Relaxed structures from a DFT study of S on Si's site at the single Shockley stacking fault (4,2) on (0001) in SiC (P63mc)

They can include metastable forms and reference structures, such as a clean host or a free molecule. Learned potentials proposed many of the starting structures, and made any amorphous part.

A guest at one site (C144SSi143), relaxed in r2SCAN:
288
Lattice="9.2357 -5.3322 0 0 10.6644 0 -1.5393 -0.8887 30.214" pbc="T T T"
Si 4.617 -2.666 0.013
Si 7.697 -2.667 0.009
Si 0.002 0 0.009
Si 3.077 0 0.009
Si 6.156 0.001 0.013
Si 1.54 2.664 0.009
Si 4.618 2.665 0.009
Si 7.699 2.666 0.013
Si 0 5.33 0.013
Si 3.079 5.33 0.013
Si 6.159 5.333 0.013
Si 1.54 7.998 0.009
C 4.617 -2.666 1.905
C 7.697 -2.667 1.903
C 0.001 -0.001 1.903
C 3.079 -0.001 1.903
C 6.157 0 1.905
C 1.54 2.665 1.903
C 4.618 2.666 1.903
C 7.698 2.666 1.905
C 0 5.331 1.905
C 3.079 5.331 1.905
C 6.158 5.332 1.905
C 1.54 7.997 1.903
Si 6.158 -3.555 2.524
Si 1.54 -0.889 2.523
Si 4.617 -0.889 2.525
Si 7.696 -0.89 2.524
Si 0 1.777 2.523
Si 3.079 1.777 2.523
Si 6.158 1.777 2.524
Si 1.54 4.442 2.525
Si 4.619 4.443 2.524
Si 7.698 4.443 2.525
Si 0.001 7.109 2.524
Si 3.079 7.109 2.524
C 6.158 -3.555 4.412
C 1.54 -0.889 4.412
C 4.618 -0.889 4.412
C 7.697 -0.889 4.412
C 0 1.777 4.412
C 3.079 1.777 4.412
C 6.158 1.777 4.412
C 1.54 4.443 4.412
C 4.618 4.443 4.412
C 7.697 4.443 4.413
C 0.001 7.109 4.412
C 3.079 7.109 4.412
Si 7.697 -4.444 5.034
Si 3.079 -1.778 5.034
Si 6.157 -1.778 5.034
Si 1.54 0.888 5.034
Si 4.618 0.888 5.034
Si 7.697 0.888 5.034
Si 0 3.554 5.034
Si 3.079 3.554 5.034
Si 6.158 3.554 5.034
Si 1.54 6.22 5.034
Si 4.618 6.22 5.034
Si 0.001 8.886 5.034
C 7.697 -4.444 6.922
C 3.079 -1.778 6.922
C 6.157 -1.778 6.922
C 1.54 0.888 6.922
C 4.618 0.888 6.922
C 7.697 0.888 6.922
C 0 3.554 6.922
C 3.079 3.554 6.922
C 6.157 3.554 6.922
C 1.54 6.22 6.922
C 4.618 6.22 6.922
C 0 8.886 6.922
Si 4.619 -2.667 7.549
Si 7.697 -2.666 7.548
Si 0 -0.001 7.548
Si 3.079 -0.001 7.548
Si 6.157 -0.001 7.549
Si 1.54 2.666 7.548
Si 4.618 2.665 7.549
Si 7.697 2.665 7.548
Si 0 5.332 7.549
Si 3.079 5.331 7.549
Si 6.157 5.331 7.548
Si 1.54 7.998 7.548
C 4.619 -2.667 9.442
C 7.697 -2.666 9.442
C 0 -0.001 9.442
C 3.079 -0.001 9.442
C 6.157 -0.001 9.443
C 1.539 2.666 9.442
C 4.617 2.665 9.442
C 7.696 2.666 9.442
C 0 5.333 9.442
C 3.079 5.332 9.443
C 6.157 5.331 9.442
C 1.54 7.998 9.442
Si 7.696 -4.444 10.06
Si 3.08 -1.779 10.061
Si 6.158 -1.778 10.062
Si 1.54 0.888 10.06
Si 4.618 0.887 10.062
Si 7.697 0.889 10.062
Si 0 3.556 10.061
Si 3.078 3.554 10.062
Si 6.156 3.553 10.061
Si 1.54 6.221 10.062
Si 4.619 6.22 10.062
Si 0 8.886 10.06
C 7.696 -4.444 11.948
C 3.082 -1.78 11.949
C 1.54 0.888 11.948
C 0 3.557 11.949
C 6.155 3.553 11.949
C 0 8.886 11.948
C 6.159 -1.778 11.951
C 4.617 0.887 11.951
C 7.696 0.89 11.951
C 3.077 3.554 11.951
C 1.54 6.222 11.951
C 4.619 6.219 11.951
Si 6.158 -3.556 12.573
Si 1.542 -0.891 12.566
Si 4.621 -0.891 12.574
Si 7.697 -0.887 12.574
Si 0 1.779 12.566
Si 3.079 1.777 12.573
Si 6.155 1.775 12.574
Si 1.54 4.446 12.574
Si 4.616 4.441 12.574
Si 7.695 4.442 12.566
Si 0 7.109 12.573
Si 3.081 7.108 12.574
C 6.159 -3.556 14.464
C 1.543 -0.892 14.452
C 4.623 -0.892 14.464
C 7.697 -0.884 14.463
C 0 1.781 14.452
C 3.078 1.776 14.464
C 6.153 1.774 14.463
C 1.539 4.448 14.464
C 4.614 4.44 14.464
C 7.693 4.441 14.452
C 0 7.11 14.464
C 3.084 7.107 14.463
Si 4.62 -2.668 15.091
Si 7.699 -2.661 15.077
Si 0 -0.001 15.052
Si 3.083 -0.005 15.077
Si 6.158 -0.001 15.093
Si 1.538 2.672 15.077
Si 4.616 2.664 15.091
Si 7.69 2.664 15.077
Si 0 5.334 15.091
Si 3.079 5.332 15.093
Si 6.153 5.327 15.077
Si 1.546 7.996 15.077
C 0 -0.001 16.934
C 4.621 -2.669 16.985
C 7.7 -2.659 16.965
C 3.085 -0.007 16.965
C 6.158 -0.001 16.988
C 1.537 2.673 16.965
C 4.615 2.664 16.985
C 7.688 2.664 16.965
C 0 5.335 16.985
C 3.079 5.331 16.988
C 6.152 5.325 16.965
C 1.548 7.996 16.965
Si 7.693 -4.442 17.539
Si 1.544 0.89 17.539
Si 0 8.881 17.539
Si 3.081 -1.779 17.609
Si 6.161 -1.781 17.615
Si 4.614 0.886 17.615
Si 7.697 0.893 17.615
Si 0 3.557 17.609
Si 3.075 3.551 17.615
Si 6.155 3.553 17.609
Si 1.539 6.225 17.615
Si 4.623 6.218 17.615
C 7.735 -4.466 19.432
C 1.501 0.866 19.432
C 0 8.93 19.432
C 3.084 -1.781 19.509
C 6.174 -1.794 19.513
C 4.596 0.882 19.513
C 7.702 0.91 19.513
C 3.062 3.538 19.513
C 0 3.56 19.509
C 6.152 3.551 19.509
C 1.534 6.242 19.513
C 4.64 6.214 19.513
S 0 -0.001 19.968
Si 4.628 -2.672 20.154
Si 7.72 -2.662 20.165
Si 3.071 -0.023 20.165
Si 6.158 -0.001 20.151
Si 1.516 2.67 20.165
Si 4.609 2.66 20.154
Si 7.681 2.683 20.164
Si 0.001 5.343 20.154
Si 3.079 5.331 20.151
Si 6.165 5.309 20.164
Si 1.555 8.016 20.164
C 4.62 -2.668 22.035
C 7.706 -2.678 22.04
C 3.065 -0.003 22.04
C 6.158 -0.001 22.03
C 1.531 2.655 22.04
C 4.616 2.664 22.035
C 7.702 2.679 22.04
C 0.001 5.334 22.035
C 3.079 5.332 22.03
C 6.172 5.33 22.04
C 1.535 8.011 22.04
C 0.001 0 22.5
Si 6.164 -3.559 22.682
Si 4.615 -0.888 22.675
Si 7.697 -0.893 22.675
Si 3.073 1.773 22.682
Si 6.161 1.779 22.675
Si 1.54 4.439 22.675
Si 4.622 4.445 22.675
Si 0.001 7.116 22.682
Si 3.076 7.111 22.675
Si 1.531 -0.884 22.752
Si 0.001 1.766 22.752
Si 7.706 4.449 22.752
C 6.164 -3.559 24.573
C 1.593 -0.92 24.633
C 4.626 -0.891 24.564
C 7.694 -0.881 24.564
C 0.001 1.838 24.633
C 3.073 1.773 24.574
C 6.152 1.771 24.564
C 4.61 4.441 24.564
C 7.644 4.413 24.633
C 1.542 4.451 24.564
C 0.001 7.116 24.573
C 3.085 7.103 24.564
Si 0.001 0 25.122
Si 4.621 -2.668 25.193
Si 7.697 -2.651 25.22
Si 3.092 -0.008 25.22
Si 6.158 0 25.192
Si 1.54 2.681 25.22
Si 4.615 2.664 25.193
Si 7.684 2.658 25.22
Si 0.001 5.335 25.193
Si 3.079 5.332 25.192
Si 6.145 5.324 25.22
Si 1.553 7.99 25.22
C 4.615 -2.665 27.082
C 7.687 -2.662 27.099
C 0.001 -0.001 27.062
C 3.088 0.005 27.099
C 6.158 -0.001 27.082
C 1.549 2.671 27.099
C 4.621 2.667 27.082
C 7.697 2.655 27.099
C 0.001 5.328 27.082
C 3.079 5.332 27.082
C 6.149 5.337 27.099
C 1.54 7.987 27.099
Si 7.703 -4.447 27.703
Si 3.077 -1.777 27.711
Si 6.153 -1.777 27.714
Si 1.534 0.885 27.703
Si 4.622 0.892 27.714
Si 7.698 0.884 27.714
Si 0.001 3.552 27.711
Si 3.084 3.555 27.714
Si 6.159 3.555 27.711
Si 1.538 6.216 27.714
Si 4.615 6.224 27.714
Si 0 8.893 27.703
C 7.697 -4.444 29.595
C 3.079 -1.778 29.598
C 6.154 -1.776 29.6
C 1.539 0.888 29.595
C 4.622 0.89 29.6
C 7.697 0.884 29.6
C 0 3.554 29.598
C 3.082 3.556 29.6
C 6.158 3.554 29.598
C 1.54 6.217 29.6
C 4.615 6.222 29.6
C 0 8.887 29.595

A guest at one site (C144SSi143), relaxed in r2SCAN:
288
Lattice="9.2357 -5.3322 0 0 10.6644 0 -1.5393 -0.8887 30.214" pbc="T T T"
Si 7.691 -2.671 0
Si 3.073 -0.004 0
Si 6.152 -0.005 -0.001
Si 9.23 -0.005 0.001
Si 1.534 2.662 0
Si 4.611 2.662 -0.001
Si 7.69 2.661 0
Si 3.072 5.329 -0.001
Si 6.15 5.328 0
Si 9.23 5.328 0
Si 1.533 7.994 0
Si 4.611 7.995 0.001
C 4.614 -2.668 1.893
C 7.693 -2.669 1.893
C -0.003 -0.003 1.893
C 3.076 -0.002 1.892
C 6.154 -0.003 1.892
C 1.536 2.663 1.892
C 4.615 2.663 1.892
C 7.693 2.663 1.893
C -0.003 5.329 1.893
C 3.075 5.33 1.892
C 6.154 5.329 1.893
C 1.536 7.996 1.893
Si 6.154 -3.557 2.519
Si 1.537 -0.891 2.519
Si 4.615 -0.891 2.519
Si 7.694 -0.891 2.519
Si -0.002 1.775 2.519
Si 3.076 1.775 2.519
Si 6.154 1.775 2.519
Si 1.537 4.441 2.519
Si 4.615 4.441 2.519
Si 7.694 4.441 2.519
Si -0.003 7.107 2.519
Si 3.076 7.107 2.519
C 6.157 -3.556 4.406
C 1.54 -0.889 4.406
C 4.618 -0.889 4.406
C 7.697 -0.889 4.406
C 0 1.777 4.406
C 3.079 1.777 4.406
C 6.157 1.777 4.406
C 1.54 4.443 4.406
C 4.618 4.443 4.406
C 7.697 4.443 4.406
C 0 7.109 4.406
C 3.079 7.109 4.406
Si 7.697 -4.444 5.034
Si 3.079 -1.778 5.034
Si 6.158 -1.778 5.034
Si 1.54 0.888 5.034
Si 4.619 0.888 5.034
Si 7.697 0.888 5.034
Si 0.001 3.554 5.034
Si 3.079 3.554 5.034
Si 6.158 3.554 5.034
Si 1.54 6.221 5.034
Si 4.619 6.22 5.034
Si 0.001 8.887 5.034
C 7.7 -4.443 6.921
C 3.082 -1.776 6.921
C 6.161 -1.776 6.921
C 1.543 0.89 6.921
C 4.622 0.89 6.921
C 7.7 0.89 6.921
C 0.004 3.556 6.921
C 3.082 3.556 6.921
C 6.161 3.556 6.921
C 1.543 6.222 6.921
C 4.621 6.222 6.921
C 0.003 8.888 6.921
Si 4.622 -2.665 7.554
Si 7.701 -2.665 7.553
Si 0.004 0.001 7.554
Si 3.083 0.002 7.554
Si 6.161 0.001 7.554
Si 1.544 2.668 7.554
Si 4.622 2.668 7.554
Si 7.7 2.667 7.554
Si 0.004 5.334 7.554
Si 3.083 5.334 7.554
Si 6.161 5.334 7.554
Si 1.543 8 7.553
C 4.625 -2.663 9.447
C 7.704 -2.664 9.445
C 0.007 0.003 9.446
C 3.086 0.004 9.446
C 6.165 0.003 9.446
C 1.547 2.669 9.446
C 4.626 2.67 9.446
C 7.703 2.669 9.448
C 0.007 5.336 9.447
C 3.085 5.336 9.446
C 6.164 5.335 9.448
C 1.546 8.003 9.445
Si 7.704 -4.441 10.073
Si 3.086 -1.773 10.072
Si 6.166 -1.775 10.071
Si 1.547 0.892 10.072
Si 4.626 0.893 10.072
Si 7.704 0.891 10.074
Si 0.008 3.558 10.072
Si 3.087 3.559 10.072
Si 6.165 3.558 10.075
Si 1.546 6.226 10.071
Si 4.625 6.225 10.074
Si 0.007 8.891 10.073
C 7.706 -4.439 11.96
C 3.089 -1.771 11.959
C 6.17 -1.775 11.957
C 1.55 0.894 11.959
C 4.63 0.894 11.958
C 7.706 0.892 11.963
C 0.011 3.559 11.959
C 3.09 3.561 11.958
C 6.168 3.56 11.963
C 1.549 6.23 11.957
C 4.627 6.226 11.963
C 0.009 8.892 11.96
Si 6.168 -3.551 12.589
Si 1.549 -0.883 12.588
Si 4.633 -0.885 12.582
Si 7.709 -0.886 12.589
Si 0.011 1.781 12.588
Si 3.09 1.783 12.585
Si 6.168 1.782 12.591
Si 4.628 4.449 12.591
Si 7.708 4.449 12.592
Si 1.551 4.453 12.582
Si 0.01 7.116 12.589
Si 3.087 7.118 12.589
C 6.17 -3.551 14.479
C 1.552 -0.882 14.475
C 4.64 -0.885 14.463
C 7.712 -0.887 14.48
C 0.013 1.784 14.475
C 3.092 1.784 14.469
C 6.17 1.784 14.481
C 1.554 4.459 14.463
C 4.631 4.45 14.481
C 7.712 4.452 14.484
C 0.011 7.118 14.479
C 3.089 7.121 14.48
Si 4.632 -2.657 15.102
Si 7.711 -2.666 15.106
Si 0.02 0.011 15.111
Si 3.102 0.001 15.089
Si 6.173 0.004 15.104
Si 1.552 2.685 15.089
Si 4.627 2.67 15.107
Si 7.708 2.674 15.108
Si 0.016 5.338 15.102
Si 3.09 5.343 15.104
Si 6.171 5.337 15.108
Si 1.548 8.01 15.106
C 4.633 -2.659 16.991
C 7.71 -2.67 17.004
C 0.038 0.021 17.013
C 3.115 -0.009 16.953
C 6.178 0.004 16.991
C 1.551 2.701 16.953
C 4.626 2.67 16.995
C 7.711 2.677 17.005
C 0.015 5.341 16.991
C 3.093 5.347 16.991
C 6.175 5.338 17.005
C 1.543 8.011 17.004
Si 7.729 -4.451 17.614
Si 3.093 -1.761 17.614
Si 6.173 -1.774 17.62
Si 1.629 0.94 17.621
Si 4.629 0.889 17.629
Si 7.714 0.891 17.622
Si 0.022 3.558 17.614
Si 3.085 3.563 17.629
Si 6.161 3.556 17.625
Si 1.551 6.231 17.62
Si 4.629 6.233 17.622
Si 0.011 8.917 17.614
C 1.886 1.088 19.365
C 3.094 -1.757 19.511
C 6.187 -1.796 19.516
C 4.706 0.878 19.522
C 7.724 0.878 19.518
C 0.026 3.556 19.511
C 3.114 3.635 19.522
C 6.153 3.551 19.522
C 4.624 6.249 19.518
C 1.539 6.255 19.516
C 7.662 -4.494 19.56
C -0.061 8.881 19.56
Si 4.63 -2.652 20.139
Si 7.733 -2.657 20.148
Si 3.126 0.044 20.101
Si 6.201 -0.013 20.142
Si 1.602 2.684 20.101
Si 4.612 2.662 20.131
Si 0.019 5.335 20.139
Si 3.09 5.375 20.142
Si 1.566 8.024 20.148
S -0.187 -0.109 20.232
Si 7.651 2.631 20.162
Si 6.105 5.309 20.162
C 4.613 -2.668 22.029
C 7.693 -2.674 22.028
C -0.081 -0.048 22.038
C 3.073 0 22.011
C 6.158 -0.014 22.033
C 7.674 2.645 22.042
C 1.537 2.66 22.011
C 4.607 2.659 22.028
C -0.003 5.327 22.029
C 3.067 5.339 22.033
C 6.129 5.322 22.042
C 1.531 7.998 22.028
Si 1.55 -0.898 22.641
Si -0.001 1.79 22.641
Si 6.144 -3.561 22.663
Si 4.609 -0.892 22.655
Si 7.694 -0.892 22.664
Si 3.068 1.77 22.651
Si 6.136 1.758 22.667
Si 1.533 4.436 22.655
Si 4.591 4.434 22.667
Si 7.63 4.404 22.692
Si -0.011 7.1 22.663
Si 3.075 7.108 22.664
C 1.519 -0.889 24.535
C -0.01 1.759 24.535
C 3.069 1.771 24.549
C 6.146 -3.563 24.555
C 4.606 -0.895 24.551
C 7.689 -0.898 24.556
C 6.143 1.766 24.559
C 1.528 4.435 24.551
C 4.601 4.436 24.559
C 7.671 4.428 24.571
C -0.012 7.103 24.555
C 3.067 7.106 24.556
Si 4.607 -2.671 25.18
Si 7.687 -2.676 25.175
Si -0.018 -0.011 25.176
Si 3.067 -0.003 25.172
Si 6.145 -0.011 25.181
Si 1.531 2.656 25.172
Si 4.605 2.658 25.182
Si 7.681 2.651 25.188
Si -0.009 5.324 25.18
Si 3.064 5.326 25.181
Si 6.137 5.325 25.188
Si 1.526 7.994 25.175
C 4.609 -2.672 27.067
C 7.69 -2.674 27.063
C -0.01 -0.007 27.063
C 3.067 -0.007 27.062
C 6.148 -0.008 27.068
C 1.528 2.658 27.062
C 4.607 2.659 27.068
C 7.686 2.657 27.072
C -0.009 5.326 27.067
C 3.068 5.327 27.068
C 6.145 5.327 27.072
C 1.53 7.996 27.063
Si 7.687 -4.45 27.695
Si 3.07 -1.782 27.693
Si 6.15 -1.785 27.694
Si 1.53 0.882 27.692
Si 4.608 0.881 27.693
Si 7.687 0.88 27.697
Si -0.008 3.549 27.693
Si 3.068 3.549 27.693
Si 6.147 3.548 27.697
Si 1.53 6.217 27.694
Si 4.607 6.216 27.697
Si -0.01 8.881 27.695
C 7.69 -4.448 29.581
C 3.072 -1.782 29.58
C 6.152 -1.783 29.581
C 1.533 0.884 29.579
C 4.611 0.883 29.58
C 7.69 0.883 29.583
C -0.006 3.55 29.58
C 6.15 3.55 29.583
C 3.071 3.55 29.58
C 1.532 6.218 29.581
C 4.61 6.217 29.583
C -0.006 8.883 29.581

A guest at one site (C144SSi143), relaxed in r2SCAN:
288
Lattice="9.2357 -5.3322 0 0 10.6644 0 -1.5393 -0.8887 30.214" pbc="T T T"
Si 7.693 -2.671 0.001
Si 3.075 -0.004 0
Si 6.154 -0.005 0
Si 9.233 -0.005 0.001
Si 1.536 2.662 0
Si 4.614 2.662 0
Si 7.693 2.661 0.001
Si 3.075 5.329 0
Si 6.153 5.328 0.001
Si 9.232 5.328 0.001
Si 1.536 7.994 0.001
Si 4.614 7.995 0.001
C 4.616 -2.669 1.894
C 7.695 -2.669 1.894
C -0.001 -0.003 1.894
C 3.077 -0.003 1.894
C 6.156 -0.003 1.894
C 1.538 2.663 1.894
C 4.616 2.663 1.893
C 7.695 2.663 1.894
C -0.001 5.329 1.894
C 3.077 5.329 1.894
C 6.155 5.329 1.894
C 1.538 7.995 1.894
Si 6.156 -3.558 2.52
Si 1.538 -0.892 2.52
Si 4.617 -0.891 2.52
Si 7.695 -0.892 2.52
Si -0.001 1.774 2.52
Si 3.077 1.774 2.52
Si 6.156 1.774 2.52
Si 1.538 4.44 2.52
Si 4.616 4.441 2.52
Si 7.695 4.44 2.52
Si -0.001 7.107 2.52
Si 3.077 7.107 2.52
C 6.158 -3.557 4.407
C 1.54 -0.891 4.407
C 4.618 -0.891 4.407
C 7.697 -0.891 4.407
C 0.001 1.775 4.407
C 3.079 1.775 4.407
C 6.158 1.775 4.407
C 1.54 4.441 4.407
C 4.618 4.441 4.407
C 7.697 4.441 4.407
C 0.001 7.108 4.407
C 3.079 7.108 4.407
Si 7.697 -4.445 5.035
Si 3.08 -1.779 5.035
Si 6.158 -1.779 5.035
Si 1.54 0.887 5.035
Si 4.619 0.887 5.035
Si 7.697 0.887 5.035
Si 0.001 3.553 5.035
Si 3.08 3.553 5.035
Si 6.158 3.553 5.035
Si 1.54 6.219 5.035
Si 4.619 6.219 5.035
Si 0.001 8.885 5.035
C 7.699 -4.445 6.922
C 3.081 -1.778 6.922
C 6.16 -1.778 6.922
C 1.542 0.888 6.922
C 4.621 0.888 6.922
C 7.699 0.888 6.922
C 0.003 3.554 6.922
C 3.081 3.554 6.922
C 6.16 3.554 6.922
C 1.542 6.22 6.922
C 4.621 6.22 6.922
C 0.002 8.886 6.922
Si 4.621 -2.667 7.554
Si 7.7 -2.667 7.554
Si 0.003 -0.001 7.554
Si 3.082 -0.001 7.554
Si 6.16 -0.001 7.554
Si 1.542 2.666 7.554
Si 4.621 2.666 7.555
Si 7.699 2.665 7.555
Si 0.003 5.332 7.554
Si 3.082 5.332 7.554
Si 6.16 5.331 7.555
Si 1.542 7.998 7.554
C 4.623 -2.666 9.448
C 7.702 -2.666 9.447
C 0.005 0 9.447
C 3.084 0.001 9.447
C 6.162 0 9.447
C 1.544 2.667 9.447
C 4.623 2.667 9.448
C 7.701 2.666 9.448
C 0.005 5.333 9.448
C 3.083 5.333 9.447
C 6.162 5.333 9.448
C 1.544 7.999 9.447
Si 7.701 -4.443 10.073
Si 3.083 -1.777 10.073
Si 6.163 -1.777 10.073
Si 1.544 0.889 10.073
Si 4.623 0.889 10.073
Si 7.701 0.889 10.074
Si 0.005 3.555 10.073
Si 3.084 3.556 10.073
Si 6.162 3.555 10.074
Si 1.544 6.222 10.073
Si 4.623 6.221 10.074
Si 0.005 8.888 10.073
C 7.703 -4.442 11.961
C 3.085 -1.775 11.96
C 6.165 -1.777 11.959
C 1.546 0.89 11.96
C 4.625 0.89 11.96
C 7.703 0.89 11.962
C 0.007 3.556 11.96
C 3.086 3.557 11.96
C 6.164 3.557 11.963
C 1.546 6.224 11.959
C 4.624 6.223 11.962
C 0.006 8.889 11.961
Si 6.164 -3.554 12.589
Si 1.546 -0.886 12.588
Si 4.627 -0.887 12.587
Si 7.704 -0.888 12.589
Si 0.007 1.779 12.588
Si 3.086 1.779 12.588
Si 6.164 1.779 12.59
Si 1.547 4.447 12.587
Si 4.625 4.445 12.59
Si 7.704 4.445 12.591
Si 0.006 7.112 12.589
Si 3.085 7.113 12.589
C 6.165 -3.553 14.478
C 1.548 -0.886 14.476
C 4.63 -0.887 14.471
C 7.706 -0.888 14.478
C 0.009 1.78 14.476
C 3.086 1.78 14.473
C 6.166 1.78 14.48
C 1.548 4.45 14.471
C 4.626 4.446 14.48
C 7.706 4.447 14.482
C 0.007 7.113 14.478
C 3.086 7.114 14.478
Si 4.626 -2.662 15.103
Si 7.706 -2.666 15.102
Si 0.013 0.006 15.108
Si 3.091 0.001 15.101
Si 6.166 0.001 15.104
Si 1.548 2.673 15.101
Si 4.623 2.667 15.106
Si 7.704 2.669 15.106
Si 0.01 5.334 15.103
Si 3.086 5.336 15.104
Si 6.165 5.335 15.106
Si 1.546 8.003 15.102
C 4.627 -2.663 16.991
C 7.707 -2.668 16.996
C 0.025 0.012 17.003
C 3.096 -0.003 16.975
C 6.17 0.001 16.991
C 1.547 2.68 16.975
C 4.623 2.667 16.991
C 7.708 2.672 17.001
C 0.009 5.336 16.991
C 3.087 5.34 16.991
C 6.17 5.337 17.001
C 1.545 8.005 16.996
Si 7.724 -4.447 17.603
Si 3.09 -1.766 17.62
Si 6.167 -1.777 17.62
Si 4.625 0.886 17.628
Si 7.706 0.887 17.626
Si 0.018 3.556 17.62
Si 3.082 3.559 17.628
Si 6.158 3.553 17.624
Si 1.546 6.227 17.62
Si 4.623 6.227 17.626
Si 0.013 8.91 17.603
Si 1.584 0.912 17.658
C 7.658 -4.456 19.529
C 3.096 -1.764 19.515
C 6.179 -1.799 19.516
C 4.662 0.878 19.52
C 7.706 0.875 19.519
C 1.695 0.977 19.456
C 6.149 3.548 19.515
C 0.022 3.56 19.515
C 3.093 3.595 19.52
C 1.533 6.248 19.516
C 4.613 6.233 19.519
C -0.028 8.857 19.529
Si 4.627 -2.663 20.141
Si 7.733 -2.647 20.147
Si 3.078 0.033 20.116
Si 6.175 -0.012 20.14
Si 1.569 2.646 20.116
Si 4.61 2.659 20.133
Si 0.009 5.336 20.141
Si 3.079 5.351 20.14
Si 1.576 8.017 20.148
Si 7.657 2.64 20.161
Si 6.116 5.308 20.161
S -0.427 -0.249 20.326
C 4.618 -2.667 22.029
C 7.7 -2.673 22.027
C 3.085 0.001 22.02
C 6.16 -0.011 22.03
C 7.686 2.646 22.043
C 1.545 2.669 22.02
C 4.614 2.662 22.029
C 0.001 5.33 22.029
C 3.072 5.338 22.03
C 6.136 5.33 22.043
C 1.537 8.002 22.027
C -0.035 -0.022 22.066
Si 1.569 -0.892 22.647
Si 0.013 1.802 22.647
Si 6.15 -3.559 22.664
Si 4.617 -0.891 22.656
Si 7.698 -0.889 22.663
Si 3.075 1.774 22.655
Si 6.146 1.762 22.667
Si 1.539 4.441 22.656
Si 4.601 4.438 22.667
Si 7.648 4.414 22.68
Si -0.005 7.103 22.664
Si 3.081 7.109 22.663
C 1.525 -0.889 24.54
C -0.006 1.763 24.54
C 6.152 -3.56 24.557
C 4.611 -0.894 24.553
C 7.693 -0.896 24.555
C 3.074 1.773 24.552
C 6.148 1.768 24.559
C 1.533 4.438 24.553
C 4.607 4.438 24.559
C 7.677 4.43 24.568
C -0.006 7.105 24.557
C 3.072 7.107 24.555
Si 4.612 -2.67 25.181
Si 7.691 -2.673 25.177
Si -0.014 -0.01 25.177
Si 3.072 -0.002 25.175
Si 6.15 -0.008 25.181
Si 1.536 2.659 25.175
Si 4.61 2.66 25.182
Si 7.686 2.655 25.187
Si -0.004 5.326 25.181
Si 3.07 5.327 25.181
Si 6.144 5.326 25.187
Si 1.532 7.994 25.177
C 4.613 -2.671 27.068
C 7.693 -2.673 27.065
C -0.006 -0.006 27.065
C 3.072 -0.006 27.064
C 6.152 -0.007 27.069
C 1.532 2.66 27.064
C 4.612 2.661 27.07
C 7.69 2.658 27.073
C -0.005 5.327 27.068
C 3.072 5.328 27.069
C 6.149 5.328 27.073
C 1.534 7.996 27.065
Si 7.691 -4.449 27.695
Si 3.074 -1.782 27.694
Si 6.153 -1.783 27.695
Si 1.533 0.883 27.693
Si 4.612 0.883 27.694
Si 7.691 0.882 27.698
Si -0.005 3.55 27.694
Si 3.072 3.55 27.694
Si 6.151 3.549 27.698
Si 1.534 6.217 27.695
Si 4.611 6.217 27.698
Si -0.006 8.882 27.695
C 7.693 -4.448 29.582
C 3.075 -1.781 29.582
C 6.154 -1.783 29.582
C 1.535 0.884 29.581
C 4.614 0.884 29.582
C 7.693 0.884 29.584
C -0.003 3.55 29.582
C 3.074 3.551 29.582
C 6.153 3.55 29.584
C 1.535 6.218 29.582
C 4.613 6.217 29.584
C -0.004 8.883 29.582
